Relaxed surfaces of CdTiPt2 (P4/mmm)

Miller indices refer to the conventional cell with roughly a = 2.9 Å, c = 7.7 Å. A slab's termination, or an adsorbate's site, needn't be the most stable one. Unless it was free, the lattice is the bulk crystal's, which may come from another functional.

A (001) slab (4 Cd, 8 Pt and 4 Ti atoms), relaxed in r2SCAN:
16
Lattice="2.8963 0 0 0 5.7926 0 0 0 30.1987" pbc="T T F"
Cd 0 0 7.506
Pt 1.448 1.471 9.499
Pt 1.448 4.321 9.499
Ti 0 0 11.219
Ti 0 2.896 11.221
Pt 1.448 1.448 12.998
Pt 1.448 4.345 12.998
Cd 0 0 15.093
Cd 0 2.896 15.106
Pt 1.448 1.448 17.201
Pt 1.448 4.344 17.201
Ti 0 0 18.978
Ti 0 2.896 18.98
Pt 1.448 1.425 20.7
Pt 1.448 4.368 20.7
Cd 0 2.896 22.693

A (001) slab (2 Cd, 4 Pt and 2 Ti atoms), relaxed in r2SCAN with the first 3 atoms held:
8
Lattice="2.8963 0 0 0 2.8963 0 0 0 28.1024" pbc="T T F"
Ti 0 0 11.225
Pt 1.448 1.448 13.003
Cd 0 0 15.099
Cd 0 0 7.363
Pt 1.448 1.448 9.441
Pt 1.448 1.448 17.21
Ti 0 0 18.998
Pt 1.448 1.448 20.671

A (001) slab (4 Cd, 8 Pt and 4 Ti atoms), relaxed in RPBE:
16
Lattice="2.9486 0 0 0 5.8972 0 0 0 30.4229" pbc="T T F"
Cd 0 0 7.472
Pt 1.474 1.492 9.557
Pt 1.474 4.405 9.557
Ti 0 0 11.277
Ti 0 2.949 11.267
Pt 1.474 1.476 13.047
Pt 1.474 4.422 13.047
Cd 0 0 15.202
Cd 0 2.949 15.221
Pt 1.474 1.473 17.376
Pt 1.474 4.424 17.376
Ti 0 2.949 19.147
Ti 0 0 19.155
Pt 1.474 1.457 20.866
Pt 1.474 4.44 20.866
Cd 0 2.949 22.952

A (001) slab with H added as an adsorbate (8 Cd, 1 H, 16 Pt and 8 Ti atoms, net moment 0.3 μB), relaxed in RPBE with the first 26 atoms held:
33
Lattice="5.8972 0 0 0 5.8972 0 0 0 30.4229" pbc="T T F"
Cd 0 0 6.221
Cd 2.949 0 6.221
Pt 1.474 1.492 8.307
Pt 4.423 1.492 8.307
Pt 1.474 4.405 8.307
Pt 4.423 4.405 8.307
Ti 0 0 10.026
Ti 2.949 0 10.026
Ti 0 2.949 10.018
Ti 2.949 2.949 10.018
Pt 1.474 1.475 11.797
Pt 4.423 1.475 11.797
Pt 1.474 4.422 11.797
Pt 4.423 4.422 11.797
Cd 0 0 13.952
Cd 2.949 0 13.952
Cd 0 2.949 13.972
Cd 2.949 2.949 13.972
Pt 1.474 1.473 16.126
Pt 4.423 1.473 16.126
Pt 1.474 4.424 16.126
Pt 4.423 4.424 16.126
Ti 0 0 17.905
Ti 2.949 0 17.905
Ti 0 2.949 17.898
Ti 2.949 2.949 17.898
Pt 4.423 1.47 19.633
Pt 4.423 4.427 19.632
Pt 1.474 1.48 19.723
Pt 1.474 4.418 19.723
H 1.474 0.001 20.706
Cd 2.964 2.949 21.785
Cd 5.882 2.949 21.785
